Relaxed structures from a DFT study of these cases:
- aniline adsorbed on Si(100)-(2×1), with one OH and one H on each dimer, and every OH on the same side of the row
- the reaction aniline → NHPh* + H* (by N-H scission, opening one of the surface's Si-Si bonds) on Si(100)-(2×1), with one OH and one H on each dimer, and every OH on the same side of the row
- the reaction OH* + aniline → NHPh* + H2O on Si(100)-(2×1), with one OH and one H on each dimer, and every OH on the same side of the row
- the reaction Si-H* + aniline → Si-NHPh* + H2 on Si(100)-(2×1), with one OH and one H on each dimer, and every OH on the same side of the row

They can include metastable forms and reference structures, such as a clean host or a free molecule. Learned potentials proposed many of the starting structures, and made any amorphous part.

A slab (C6H31NO4Si56), relaxed in r2SCAN+rVV10 with the first 32 atoms held:
98
Lattice="10.8715 0 0 0 10.8715 0 0 0 32.5" pbc="T T F"
H 0.806 0.806 6.006
H 6.239 0.804 6
H 1.912 1.912 6.006
H 7.35 1.914 6
H 3.524 3.524 6.006
H 8.957 3.522 6
H 4.63 4.63 6.006
H 10.068 4.632 6
H 0.804 6.239 6
H 6.242 6.242 6.006
H 7.348 7.348 6.006
H 1.914 7.35 6
H 3.522 8.957 6
H 8.959 8.959 6.006
H 4.632 10.068 6
H 10.066 10.066 6.006
Si 0 0 6.928
Si 5.436 0 6.928
Si 2.718 2.718 6.928
Si 8.154 2.718 6.928
Si 0 5.436 6.928
Si 5.436 5.436 6.928
Si 2.718 8.154 6.928
Si 8.154 8.154 6.928
Si 4.077 1.359 8.287
Si 9.513 1.359 8.287
Si 1.359 4.077 8.287
Si 6.795 4.077 8.287
Si 4.077 6.795 8.287
Si 9.513 6.795 8.287
Si 1.359 9.513 8.287
Si 6.795 9.513 8.287
Si 8.135 0.024 9.644
Si 5.462 2.704 9.644
Si 10.847 2.738 9.644
Si 8.168 5.41 9.645
Si 2.696 5.463 9.643
Si 0.028 8.138 9.644
Si 5.411 8.175 9.644
Si 2.735 10.842 9.643
Si 1.348 1.345 10.92
Si 4.086 4.093 10.92
Si 6.779 6.785 10.927
Si 9.523 9.522 10.925
Si 6.803 1.367 11.077
Si 9.505 4.072 11.078
Si 1.366 6.804 11.082
Si 4.071 9.504 11.082
Si 2.743 2.694 12.197
Si 8.179 8.126 12.211
Si 10.87 0.001 12.278
Si 5.422 5.446 12.283
Si 5.441 -0.001 12.453
Si 8.158 2.714 12.497
Si 0.002 5.434 12.453
Si 2.726 8.147 12.505
Si 1.44 3.984 13.64
Si 4.022 1.428 13.703
Si 6.724 4.144 13.743
Si 9.454 6.853 13.719
Si 6.878 9.425 13.656
Si 9.575 1.293 13.785
Si 4.125 6.72 13.81
Si 1.296 9.578 13.753
Si 2.228 0.526 14.921
Si 0.529 2.25 14.943
Si 4.924 3.216 14.94
Si 7.66 5.94 14.942
Si 5.971 7.675 14.942
Si 10.37 8.638 14.949
Si 8.629 10.321 14.938
Si 3.157 4.877 14.966
H 2.64 0.223 16.322
H 5.283 2.822 16.338
H 8.03 5.592 16.348
H 10.702 8.251 16.352
O 0.159 2.752 16.484
O 2.496 5.092 16.46
O 5.621 8.217 16.495
O 7.989 10.587 16.464
H 0.712 3.483 16.793
H 6.203 8.933 16.785
H 8.543 0.199 17.084
H 2.975 5.68 17.11
H 3.122 9.193 17.398
H 4.429 7.283 17.792
C 2.42 8.823 18.137
H 1.191 10.572 18.085
N 3.692 6.756 18.258
C 1.331 9.591 18.526
C 2.622 7.563 18.698
H 4.075 6.171 18.988
C 0.43 9.113 19.47
C 1.714 7.078 19.64
H 10.454 9.716 19.774
C 0.628 7.853 20.022
H 1.859 6.09 20.065
H 10.802 7.465 20.755

A slab (C6H31NO4Si56), relaxed in r2SCAN+rVV10 with the first 32 atoms held:
98
Lattice="10.8715 0 0 0 10.8715 0 0 0 32.5" pbc="T T F"
H 0.806 0.806 6.006
H 6.239 0.804 6
H 1.912 1.912 6.006
H 7.35 1.914 6
H 3.524 3.524 6.006
H 8.957 3.522 6
H 4.63 4.63 6.006
H 10.068 4.632 6
H 0.804 6.239 6
H 6.242 6.242 6.006
H 7.348 7.348 6.006
H 1.914 7.35 6
H 3.522 8.957 6
H 8.959 8.959 6.006
H 4.632 10.068 6
H 10.066 10.066 6.006
Si 0 0 6.928
Si 5.436 0 6.928
Si 2.718 2.718 6.928
Si 8.154 2.718 6.928
Si 0 5.436 6.928
Si 5.436 5.436 6.928
Si 2.718 8.154 6.928
Si 8.154 8.154 6.928
Si 4.077 1.359 8.287
Si 9.513 1.359 8.287
Si 1.359 4.077 8.287
Si 6.795 4.077 8.287
Si 4.077 6.795 8.287
Si 9.513 6.795 8.287
Si 1.359 9.513 8.287
Si 6.795 9.513 8.287
Si 8.135 0.024 9.644
Si 5.463 2.703 9.643
Si 10.847 2.738 9.644
Si 8.167 5.41 9.645
Si 2.696 5.463 9.642
Si 0.027 8.139 9.644
Si 5.411 8.174 9.644
Si 2.736 10.842 9.643
Si 1.347 1.343 10.918
Si 4.088 4.094 10.918
Si 6.78 6.785 10.927
Si 9.523 9.523 10.926
Si 6.803 1.366 11.077
Si 9.504 4.071 11.078
Si 1.366 6.805 11.081
Si 4.071 9.504 11.081
Si 2.744 2.693 12.191
Si 8.179 8.127 12.212
Si 10.869 0.002 12.281
Si 5.422 5.446 12.284
Si 8.158 2.714 12.499
Si 0 5.435 12.451
Si 2.726 8.148 12.505
Si 5.442 10.87 12.452
Si 1.44 3.981 13.63
Si 4.022 1.428 13.698
Si 6.723 4.145 13.744
Si 9.453 6.853 13.719
Si 6.877 9.423 13.658
Si 9.574 1.293 13.79
Si 4.124 6.72 13.811
Si 1.297 9.578 13.754
Si 2.229 0.528 14.917
Si 0.533 2.253 14.942
Si 4.921 3.215 14.937
Si 7.66 5.941 14.943
Si 5.968 7.676 14.946
Si 8.631 10.317 14.941
Si 3.153 4.874 14.959
Si 10.373 8.635 14.951
H 2.646 0.231 16.317
H 5.278 2.82 16.336
H 8.033 5.592 16.348
O 2.484 5.087 16.45
H 10.705 8.242 16.352
O 0.18 2.769 16.482
O 5.619 8.222 16.498
O 7.991 10.578 16.468
H 0.732 3.509 16.771
H 6.209 8.931 16.786
H 8.551 0.178 17.091
H 2.936 5.714 17.084
H 3.17 9.348 17.555
H 4.35 7.349 17.799
N 3.592 6.817 18.223
C 2.385 8.93 18.174
H 1.204 10.714 18.171
C 1.276 9.691 18.522
C 2.498 7.615 18.622
H 3.942 6.223 18.963
C 0.271 9.151 19.316
C 1.482 7.067 19.407
H 10.281 9.747 19.592
H 1.556 6.036 19.736
C 0.379 7.835 19.75
H 10.468 7.399 20.36

A slab (C6H31NO4Si56), relaxed in r2SCAN+rVV10 with the first 32 atoms held:
98
Lattice="10.8715 0 0 0 10.8715 0 0 0 32.5" pbc="T T F"
H 0.806 0.806 6.006
H 6.239 0.804 6
H 1.912 1.912 6.006
H 7.35 1.914 6
H 3.524 3.524 6.006
H 8.957 3.522 6
H 4.63 4.63 6.006
H 10.068 4.632 6
H 0.804 6.239 6
H 6.242 6.242 6.006
H 7.348 7.348 6.006
H 1.914 7.35 6
H 3.522 8.957 6
H 8.959 8.959 6.006
H 4.632 10.068 6
H 10.066 10.066 6.006
Si 0 0 6.928
Si 5.436 0 6.928
Si 2.718 2.718 6.928
Si 8.154 2.718 6.928
Si 0 5.436 6.928
Si 5.436 5.436 6.928
Si 2.718 8.154 6.928
Si 8.154 8.154 6.928
Si 4.077 1.359 8.287
Si 9.513 1.359 8.287
Si 1.359 4.077 8.287
Si 6.795 4.077 8.287
Si 4.077 6.795 8.287
Si 9.513 6.795 8.287
Si 1.359 9.513 8.287
Si 6.795 9.513 8.287
Si 8.133 0.025 9.645
Si 5.462 2.705 9.644
Si 10.847 2.739 9.643
Si 8.166 5.411 9.645
Si 2.697 5.461 9.645
Si 0.03 8.138 9.642
Si 5.412 8.174 9.645
Si 2.736 10.84 9.641
Si 1.348 1.343 10.914
Si 4.087 4.091 10.926
Si 6.778 6.783 10.929
Si 9.524 9.522 10.92
Si 6.801 1.37 11.078
Si 9.504 4.074 11.077
Si 1.367 6.805 11.082
Si 4.07 9.504 11.081
Si 2.747 2.681 12.196
Si 8.187 8.122 12.206
Si 10.864 0.008 12.272
Si 5.417 5.45 12.292
Si 5.438 0.001 12.452
Si 8.155 2.72 12.497
Si 0.002 5.435 12.452
Si 2.726 8.147 12.507
Si 1.442 3.976 13.624
Si 6.882 9.424 13.637
Si 4.02 1.42 13.718
Si 6.725 4.151 13.748
Si 9.454 6.851 13.726
Si 1.296 9.589 13.742
Si 9.575 1.301 13.783
Si 4.123 6.728 13.826
Si 2.218 0.523 14.938
Si 0.526 2.259 14.948
Si 4.931 3.211 14.945
Si 5.975 7.694 14.943
Si 10.367 8.655 14.934
Si 8.62 10.331 14.928
Si 3.158 4.861 14.95
Si 7.656 5.948 14.952
H 2.6 0.176 16.342
H 5.284 2.827 16.346
H 10.712 8.289 16.344
O 2.419 5.013 16.423
H 8.031 5.597 16.356
O 7.965 10.581 16.448
O 0.136 2.78 16.472
O 5.63 8.284 16.471
H 0.707 3.489 16.801
H 6.234 8.982 16.76
H 8.487 0.218 17.075
H 2.896 5.398 17.179
H 3.746 8.588 17.237
H 2.076 8.906 17.327
N 2.889 8.506 17.766
H 4.782 6.78 18.408
C 2.708 7.349 18.485
C 3.798 6.507 18.772
H 0.591 7.626 18.758
C 1.442 6.988 18.972
C 3.614 5.349 19.521
H 4.47 4.716 19.728
C 1.275 5.827 19.707
C 2.355 4.994 19.99
H 0.285 5.566 20.064
H 2.216 4.087 20.564

A slab (C6H31NO4Si56), relaxed in r2SCAN+rVV10 with the first 32 atoms held:
98
Lattice="10.8715 0 0 0 10.8715 0 0 0 32.5" pbc="T T F"
H 0.806 0.806 6.006
H 6.239 0.804 6
H 1.912 1.912 6.006
H 7.35 1.914 6
H 3.524 3.524 6.006
H 8.957 3.522 6
H 4.63 4.63 6.006
H 10.068 4.632 6
H 0.804 6.239 6
H 6.242 6.242 6.006
H 7.348 7.348 6.006
H 1.914 7.35 6
H 3.522 8.957 6
H 8.959 8.959 6.006
H 4.632 10.068 6
H 10.066 10.066 6.006
Si 0 0 6.928
Si 5.436 0 6.928
Si 2.718 2.718 6.928
Si 8.154 2.718 6.928
Si 0 5.436 6.928
Si 5.436 5.436 6.928
Si 2.718 8.154 6.928
Si 8.154 8.154 6.928
Si 4.077 1.359 8.287
Si 9.513 1.359 8.287
Si 1.359 4.077 8.287
Si 6.795 4.077 8.287
Si 4.077 6.795 8.287
Si 9.513 6.795 8.287
Si 1.359 9.513 8.287
Si 6.795 9.513 8.287
Si 8.131 0.022 9.643
Si 5.454 2.693 9.644
Si 10.85 2.742 9.645
Si 8.181 5.416 9.643
Si 2.695 5.457 9.643
Si 0.019 8.128 9.644
Si 5.414 8.177 9.643
Si 2.74 10.857 9.645
Si 1.363 1.369 10.929
Si 4.068 4.069 10.922
Si 6.803 6.801 10.919
Si 9.506 9.508 10.921
Si 6.794 1.357 11.078
Si 9.518 4.081 11.083
Si 1.353 6.787 11.078
Si 4.081 9.52 11.076
Si 5.461 5.411 12.215
Si 0.015 10.853 12.226
Si 2.711 2.728 12.271
Si 8.154 8.153 12.259
Si 8.159 2.713 12.469
Si 0.008 5.428 12.496
Si 2.719 8.152 12.454
Si 5.443 10.87 12.485
Si 9.589 1.271 13.689
Si 4.011 1.425 13.731
Si 6.737 4.139 13.727
Si 4.159 6.711 13.659
Si 9.448 6.863 13.735
Si 1.297 9.567 13.718
Si 1.415 4.001 13.788
Si 6.861 9.443 13.758
Si 2.218 0.488 14.927
Si 4.932 3.227 14.933
Si 3.24 4.966 14.94
Si 7.652 5.937 14.94
Si 5.912 7.621 14.929
Si 10.374 8.658 14.942
Si 0.474 2.164 14.97
Si 8.668 10.38 14.954
H 2.577 0.109 16.328
H 5.288 2.871 16.345
H 8.003 5.573 16.347
H 10.749 8.294 16.343
O 10.816 2.417 16.512
O 2.884 5.482 16.49
O 5.295 7.926 16.454
O 8.214 10.832 16.488
H 3.417 6.235 16.775
H 8.793 0.611 16.902
H 5.848 8.449 17.042
H 0.69 2.642 17.126
H 3.02 3.018 17.501
N 2.18 3.061 18.066
H 1.998 4.035 18.274
H 3.784 0.968 18.385
C 3.107 1.129 19.217
C 2.236 2.219 19.194
H 0.685 3.268 20.247
C 3.107 0.261 20.3
C 1.37 2.426 20.267
H 3.789 10.291 20.305
C 1.382 1.557 21.348
C 2.246 0.468 21.371
H 0.707 1.731 22.177
H 2.25 10.662 22.215

A slab (C6H31NO4Si56), relaxed in r2SCAN+rVV10 with the first 32 atoms held:
98
Lattice="10.8715 0 0 0 10.8715 0 0 0 32.5" pbc="T T F"
H 0.806 0.806 6.006
H 6.239 0.804 6
H 1.912 1.912 6.006
H 7.35 1.914 6
H 3.524 3.524 6.006
H 8.957 3.522 6
H 4.63 4.63 6.006
H 10.068 4.632 6
H 0.804 6.239 6
H 6.242 6.242 6.006
H 7.348 7.348 6.006
H 1.914 7.35 6
H 3.522 8.957 6
H 8.959 8.959 6.006
H 4.632 10.068 6
H 10.066 10.066 6.006
Si 0 0 6.928
Si 5.436 0 6.928
Si 2.718 2.718 6.928
Si 8.154 2.718 6.928
Si 0 5.436 6.928
Si 5.436 5.436 6.928
Si 2.718 8.154 6.928
Si 8.154 8.154 6.928
Si 4.077 1.359 8.287
Si 9.513 1.359 8.287
Si 1.359 4.077 8.287
Si 6.795 4.077 8.287
Si 4.077 6.795 8.287
Si 9.513 6.795 8.287
Si 1.359 9.513 8.287
Si 6.795 9.513 8.287
Si 8.128 0.022 9.643
Si 5.447 2.693 9.645
Si 10.853 2.742 9.644
Si 8.184 5.419 9.642
Si 2.694 5.456 9.646
Si 0.019 8.123 9.642
Si 5.414 8.18 9.642
Si 2.744 10.859 9.644
Si 1.37 1.373 10.927
Si 4.059 4.064 10.931
Si 6.805 6.806 10.915
Si 9.503 9.499 10.913
Si 6.784 1.355 11.077
Si 9.526 4.086 11.079
Si 1.353 6.787 11.083
Si 4.081 9.521 11.078
Si 5.466 5.411 12.202
Si 0.028 10.837 12.199
Si 2.7 2.729 12.295
Si 8.149 8.159 12.265
Si 8.161 2.715 12.445
Si 5.434 -0.001 12.497
Si 0.012 5.428 12.508
Si 2.718 8.156 12.457
Si 9.596 1.261 13.628
Si 4.163 6.708 13.644
Si 6.746 4.138 13.706
Si 9.448 6.869 13.736
Si 1.299 9.577 13.722
Si 4 1.423 13.754
Si 1.414 4.011 13.83
Si 6.861 9.452 13.774
Si 4.958 3.225 14.923
Si 3.275 4.966 14.949
Si 7.653 5.932 14.933
Si 5.911 7.613 14.923
Si 10.371 8.669 14.939
Si 8.681 10.407 14.943
Si 2.197 0.498 14.961
Si 0.43 2.162 14.962
H 2.558 0.073 16.348
H 5.377 2.89 16.32
H 7.998 5.561 16.34
H 10.748 8.307 16.341
O 10.522 2.371 16.411
O 5.265 7.886 16.446
O 8.285 0.055 16.47
O 3 5.512 16.511
H 3.52 6.296 16.733
H 8.853 0.769 16.791
H 5.817 8.372 17.066
H 0.129 2.73 17.175
H 3.224 3.74 17.589
N 2.913 2.79 17.744
H 3.653 2.11 17.791
H 1.222 4.677 18.459
C 1.858 2.628 18.62
C 0.999 3.707 18.891
H 2.214 0.535 18.967
C 1.562 1.376 19.176
C 10.75 3.524 19.692
H 10.1 4.369 19.888
C 0.441 1.212 19.973
C 10.458 2.28 20.237
H 0.227 0.235 20.389
H 9.582 2.143 20.857

A slab (C6H31NO4Si56), relaxed in r2SCAN+rVV10 with the first 32 atoms held:
98
Lattice="10.8715 0 0 0 10.8715 0 0 0 32.5" pbc="T T F"
H 0.806 0.806 6.006
H 6.239 0.804 6
H 1.912 1.912 6.006
H 7.35 1.914 6
H 3.524 3.524 6.006
H 8.957 3.522 6
H 4.63 4.63 6.006
H 10.068 4.632 6
H 0.804 6.239 6
H 6.242 6.242 6.006
H 7.348 7.348 6.006
H 1.914 7.35 6
H 3.522 8.957 6
H 8.959 8.959 6.006
H 4.632 10.068 6
H 10.066 10.066 6.006
Si 0 0 6.928
Si 5.436 0 6.928
Si 2.718 2.718 6.928
Si 8.154 2.718 6.928
Si 0 5.436 6.928
Si 5.436 5.436 6.928
Si 2.718 8.154 6.928
Si 8.154 8.154 6.928
Si 4.077 1.359 8.287
Si 9.513 1.359 8.287
Si 1.359 4.077 8.287
Si 6.795 4.077 8.287
Si 4.077 6.795 8.287
Si 9.513 6.795 8.287
Si 1.359 9.513 8.287
Si 6.795 9.513 8.287
Si 8.131 0.028 9.642
Si 5.462 2.703 9.644
Si 10.847 2.738 9.644
Si 8.172 5.406 9.643
Si 2.699 5.46 9.644
Si 0.028 8.139 9.644
Si 5.411 8.174 9.643
Si 2.731 10.846 9.646
Si 1.343 1.35 10.928
Si 4.086 4.087 10.927
Si 6.783 6.779 10.917
Si 9.523 9.531 10.917
Si 6.801 1.369 11.081
Si 9.508 4.068 11.081
Si 1.368 6.803 11.078
Si 4.068 9.506 11.078
Si 2.741 2.691 12.215
Si 8.18 8.129 12.188
Si 10.858 0.01 12.285
Si 5.433 5.438 12.281
Si 5.435 10.87 12.45
Si 8.162 2.712 12.504
Si 0.008 5.434 12.454
Si 2.722 8.149 12.501
Si 6.875 9.417 13.628
Si 4.018 1.416 13.719
Si 1.441 3.988 13.664
Si 9.46 6.866 13.695
Si 1.288 9.581 13.746
Si 9.559 1.285 13.811
Si 6.735 4.143 13.752
Si 4.138 6.726 13.792
Si 2.223 0.507 14.946
Si 4.944 3.195 14.949
Si 3.2 4.876 14.945
Si 7.667 5.967 14.912
Si 5.969 7.688 14.94
Si 10.356 8.652 14.938
Si 0.529 2.239 14.951
Si 8.586 10.311 14.958
H 5.28 2.796 16.347
H 8.087 5.677 16.311
H 10.711 8.256 16.336
H 2.598 0.156 16.35
O 7.914 10.525 16.448
O 0.173 2.784 16.502
O 2.569 5.13 16.477
O 5.623 8.202 16.483
H 0.768 3.489 16.791
H 6.176 8.943 16.768
H 8.323 0.324 17.064
H 3.16 5.542 17.114
H 8.592 4.055 17.666
H 9.68 2.004 17.808
N 8.905 1.475 18.201
C 7.747 3.618 18.188
H 6.609 5.431 18.203
C 6.631 4.386 18.493
C 7.795 2.275 18.554
H 9.225 0.885 18.959
C 6.705 1.706 19.215
C 5.553 3.825 19.165
H 4.685 4.425 19.413
H 6.728 0.653 19.474
C 5.595 2.48 19.52
H 4.754 2.027 20.032

A slab (H24O4Si56), relaxed in r2SCAN+rVV10 with the first 32 atoms held:
84
Lattice="10.8715 0 0 0 10.8715 0 0 0 32.5" pbc="T T F"
H 0.806 0.806 6.006
H 6.239 0.804 6
H 1.912 1.912 6.006
H 7.35 1.914 6
H 3.524 3.524 6.006
H 8.957 3.522 6
H 4.63 4.63 6.006
H 10.068 4.632 6
H 0.804 6.239 6
H 6.242 6.242 6.006
H 7.348 7.348 6.006
H 1.914 7.35 6
H 3.522 8.957 6
H 8.959 8.959 6.006
H 4.632 10.068 6
H 10.066 10.066 6.006
Si 0 0 6.928
Si 5.436 0 6.928
Si 2.718 2.718 6.928
Si 8.154 2.718 6.928
Si 0 5.436 6.928
Si 5.436 5.436 6.928
Si 2.718 8.154 6.928
Si 8.154 8.154 6.928
Si 4.077 1.359 8.287
Si 9.513 1.359 8.287
Si 1.359 4.077 8.287
Si 6.795 4.077 8.287
Si 4.077 6.795 8.287
Si 9.513 6.795 8.287
Si 1.359 9.513 8.287
Si 6.795 9.513 8.287
Si 8.133 0.025 9.644
Si 5.463 2.702 9.643
Si 10.847 2.74 9.644
Si 8.17 5.409 9.643
Si 2.697 5.46 9.644
Si 0.027 8.138 9.644
Si 5.412 8.175 9.644
Si 2.734 10.845 9.644
Si 1.349 1.351 10.924
Si 4.086 4.088 10.922
Si 6.784 6.785 10.921
Si 9.521 9.523 10.922
Si 6.802 1.367 11.079
Si 9.505 4.072 11.08
Si 1.365 6.8 11.08
Si 4.071 9.508 11.079
Si 2.744 2.693 12.212
Si 8.18 8.126 12.21
Si 10.863 0.008 12.273
Si 5.428 5.444 12.272
Si 5.44 0 12.455
Si 8.157 2.717 12.499
Si 0 5.434 12.459
Si 2.726 8.146 12.495
Si 6.873 9.418 13.65
Si 4.027 1.425 13.721
Si 1.452 4 13.656
Si 6.724 4.15 13.741
Si 9.448 6.851 13.724
Si 1.29 9.576 13.734
Si 9.576 1.299 13.793
Si 4.143 6.73 13.789
Si 2.234 0.495 14.928
Si 0.564 2.241 14.931
Si 4.928 3.221 14.947
Si 7.651 5.946 14.948
Si 10.367 8.648 14.939
Si 8.618 10.321 14.929
Si 3.19 4.912 14.961
Si 5.96 7.685 14.96
H 2.588 0.153 16.342
H 5.292 2.834 16.344
H 8.035 5.581 16.345
H 10.719 8.286 16.346
O 7.955 10.573 16.448
O 0.336 2.857 16.477
O 2.659 5.295 16.483
O 5.574 8.217 16.48
H 1.939 4.738 16.8
H 6.136 8.93 16.805
H 8.506 0.117 17.115
H 0.287 2.215 17.191

A slab (C6H31NO4Si56), relaxed in r2SCAN+rVV10 with the first 32 atoms held:
98
Lattice="10.8715 0 0 0 10.8715 0 0 0 32.5" pbc="T T F"
H 0.806 0.806 6.006
H 6.239 0.804 6
H 1.912 1.912 6.006
H 7.35 1.914 6
H 3.524 3.524 6.006
H 8.957 3.522 6
H 4.63 4.63 6.006
H 10.068 4.632 6
H 0.804 6.239 6
H 6.242 6.242 6.006
H 7.348 7.348 6.006
H 1.914 7.35 6
H 3.522 8.957 6
H 8.959 8.959 6.006
H 4.632 10.068 6
H 10.066 10.066 6.006
Si 0 0 6.928
Si 5.436 0 6.928
Si 2.718 2.718 6.928
Si 8.154 2.718 6.928
Si 0 5.436 6.928
Si 5.436 5.436 6.928
Si 2.718 8.154 6.928
Si 8.154 8.154 6.928
Si 4.077 1.359 8.287
Si 9.513 1.359 8.287
Si 1.359 4.077 8.287
Si 6.795 4.077 8.287
Si 4.077 6.795 8.287
Si 9.513 6.795 8.287
Si 1.359 9.513 8.287
Si 6.795 9.513 8.287
Si 8.131 0.023 9.64
Si 5.449 2.699 9.648
Si 10.868 2.737 9.644
Si 8.165 5.424 9.643
Si 2.692 5.46 9.648
Si 0.025 8.122 9.643
Si 5.421 8.156 9.641
Si 2.734 10.869 9.643
Si 4.062 4.076 10.937
Si 9.51 9.503 10.908
Si 1.389 1.392 10.962
Si 9.528 4.092 11.042
Si 6.775 6.773 10.96
Si 4.072 9.504 11.032
Si 6.791 1.361 11.072
Si 1.356 6.786 11.092
Si 8.155 8.147 12.244
Si 0.019 10.856 12.208
Si 2.739 2.764 12.337
Si 5.412 5.39 12.297
Si 8.181 2.742 12.421
Si 2.729 8.171 12.45
Si 5.421 10.839 12.43
Si 10.86 5.418 12.488
Si 9.582 1.283 13.644
Si 4.028 1.372 13.722
Si 6.773 4.121 13.735
Si 4.154 6.765 13.721
Si 9.444 6.867 13.729
Si 6.866 9.459 13.712
Si 1.287 9.575 13.71
Si 1.385 4.018 13.822
Si 2.217 0.48 14.938
Si 7.655 5.948 14.948
Si 10.344 8.684 14.911
Si 8.667 10.395 14.906
Si 0.453 2.14 14.958
Si 5.609 2.525 15.011
Si 5.948 7.679 14.951
Si 2.647 5.581 15.079
H 6.634 1.514 15.395
O 1.439 6.608 15.574
H 1.7 7.254 16.24
H 2.566 0.103 16.343
H 5.054 3.03 16.289
H 8.016 5.59 16.355
H 10.631 8.431 16.355
O 10.667 2.302 16.48
N 3.478 5.072 16.515
H 4.486 5.124 16.509
O 5.445 8.084 16.485
O 8.279 10.799 16.475
H 8.834 0.627 16.842
H 5.997 8.719 16.951
H 0.387 2.649 17.162
H 0.899 4.904 17.222
C 2.967 4.454 17.651
C 1.585 4.413 17.902
H 4.901 3.923 18.426
C 3.831 3.88 18.593
C 1.099 3.794 19.05
H 0.03 3.793 19.232
C 3.332 3.26 19.728
C 1.963 3.203 19.964
H 4.025 2.817 20.434
H 1.578 2.722 20.853

A slab (H24O4Si56), relaxed in r2SCAN+rVV10 with the first 32 atoms held:
84
Lattice="10.8715 0 0 0 10.8715 0 0 0 32.5" pbc="T T F"
H 0.806 0.806 6.006
H 6.239 0.804 6
H 1.912 1.912 6.006
H 7.35 1.914 6
H 3.524 3.524 6.006
H 8.957 3.522 6
H 4.63 4.63 6.006
H 10.068 4.632 6
H 0.804 6.239 6
H 6.242 6.242 6.006
H 7.348 7.348 6.006
H 1.914 7.35 6
H 3.522 8.957 6
H 8.959 8.959 6.006
H 4.632 10.068 6
H 10.066 10.066 6.006
Si 0 0 6.928
Si 5.436 0 6.928
Si 2.718 2.718 6.928
Si 8.154 2.718 6.928
Si 0 5.436 6.928
Si 5.436 5.436 6.928
Si 2.718 8.154 6.928
Si 8.154 8.154 6.928
Si 4.077 1.359 8.287
Si 9.513 1.359 8.287
Si 1.359 4.077 8.287
Si 6.795 4.077 8.287
Si 4.077 6.795 8.287
Si 9.513 6.795 8.287
Si 1.359 9.513 8.287
Si 6.795 9.513 8.287
Si 8.131 0.023 9.644
Si 5.457 2.696 9.643
Si 10.849 2.741 9.644
Si 8.176 5.415 9.644
Si 2.695 5.458 9.644
Si 0.021 8.132 9.644
Si 5.413 8.177 9.644
Si 2.74 10.851 9.644
Si 1.359 1.36 10.923
Si 4.074 4.075 10.922
Si 6.795 6.796 10.922
Si 9.51 9.511 10.922
Si 6.795 1.36 11.079
Si 9.514 4.079 11.08
Si 1.359 6.795 11.079
Si 4.078 9.515 11.079
Si 2.725 2.709 12.246
Si 5.446 5.422 12.237
Si 8.161 8.144 12.245
Si 0.01 10.859 12.238
Si 8.157 2.716 12.475
Si 0.005 5.434 12.48
Si 2.722 8.152 12.474
Si 5.441 10.87 12.479
Si 9.585 1.278 13.713
Si 4.015 1.425 13.733
Si 1.43 4 13.729
Si 6.731 4.141 13.729
Si 4.149 6.714 13.71
Si 9.45 6.861 13.733
Si 6.865 9.435 13.727
Si 1.296 9.576 13.729
Si 2.219 0.499 14.94
Si 0.494 2.201 14.944
Si 4.935 3.223 14.944
Si 3.218 4.933 14.947
Si 7.654 5.936 14.94
Si 5.929 7.638 14.942
Si 10.372 8.658 14.943
Si 8.652 10.366 14.946
H 2.58 0.13 16.342
H 5.301 2.86 16.346
H 8.015 5.568 16.343
H 10.738 8.296 16.346
O 10.822 2.567 16.476
O 2.704 5.34 16.478
O 5.382 8.006 16.473
O 8.135 10.767 16.477
H 8.672 0.544 16.944
H 3.23 6.006 16.932
H 0.499 3.169 16.987
H 5.927 8.613 16.982

A slab (C6H29NO3Si56), relaxed in r2SCAN+rVV10 with the first 32 atoms held:
95
Lattice="10.8715 0 0 0 10.8715 0 0 0 32.5" pbc="T T F"
H 0.806 0.806 6.006
H 6.239 0.804 6
H 1.912 1.912 6.006
H 7.35 1.914 6
H 3.524 3.524 6.006
H 8.957 3.522 6
H 4.63 4.63 6.006
H 10.068 4.632 6
H 0.804 6.239 6
H 6.242 6.242 6.006
H 7.348 7.348 6.006
H 1.914 7.35 6
H 3.522 8.957 6
H 8.959 8.959 6.006
H 4.632 10.068 6
H 10.066 10.066 6.006
Si 0 0 6.928
Si 5.436 0 6.928
Si 2.718 2.718 6.928
Si 8.154 2.718 6.928
Si 0 5.436 6.928
Si 5.436 5.436 6.928
Si 2.718 8.154 6.928
Si 8.154 8.154 6.928
Si 4.077 1.359 8.287
Si 9.513 1.359 8.287
Si 1.359 4.077 8.287
Si 6.795 4.077 8.287
Si 4.077 6.795 8.287
Si 9.513 6.795 8.287
Si 1.359 9.513 8.287
Si 6.795 9.513 8.287
Si 8.132 0.025 9.644
Si 5.457 2.705 9.645
Si 10.846 2.741 9.644
Si 8.173 5.411 9.643
Si 2.696 5.459 9.646
Si 0.029 8.132 9.642
Si 5.413 8.174 9.644
Si 2.737 10.845 9.643
Si 1.351 1.352 10.917
Si 4.082 4.089 10.931
Si 6.788 6.786 10.922
Si 9.522 9.516 10.914
Si 6.798 1.371 11.076
Si 9.507 4.076 11.083
Si 1.363 6.797 11.084
Si 4.072 9.506 11.079
Si 2.73 2.697 12.221
Si 8.181 8.13 12.211
Si 5.433 5.447 12.272
Si 0.001 10.867 12.254
Si 5.44 0.001 12.453
Si 8.149 2.724 12.495
Si 0.002 5.432 12.474
Si 2.727 8.142 12.494
Si 9.577 1.289 13.747
Si 4.01 1.413 13.713
Si 1.433 3.981 13.689
Si 9.441 6.853 13.73
Si 6.881 9.429 13.651
Si 1.293 9.574 13.73
Si 6.72 4.155 13.754
Si 4.15 6.73 13.783
Si 2.226 0.491 14.937
Si 0.515 2.204 14.947
Si 4.919 3.201 14.942
Si 10.364 8.654 14.934
Si 8.628 10.345 14.925
Si 3.189 4.899 14.956
Si 7.637 5.962 14.962
Si 5.947 7.712 14.958
H 2.599 0.133 16.339
H 5.285 2.79 16.331
H 10.721 8.289 16.341
H 8.028 5.594 16.358
O 5.534 8.3 16.447
O 8.019 10.662 16.447
O 0.034 2.61 16.492
N 2.501 5.258 16.532
H 1.522 5.514 16.495
H 6.103 9.001 16.783
H 8.551 0.355 17.016
H 0.719 3.013 17.036
H 5.065 4.939 17.231
C 3.155 5.854 17.62
C 4.505 5.604 17.877
H 1.405 6.913 18.282
C 2.452 6.703 18.48
C 5.131 6.191 18.966
H 6.181 5.988 19.143
C 3.086 7.284 19.567
C 4.43 7.033 19.819
H 2.524 7.944 20.218
H 4.923 7.49 20.668
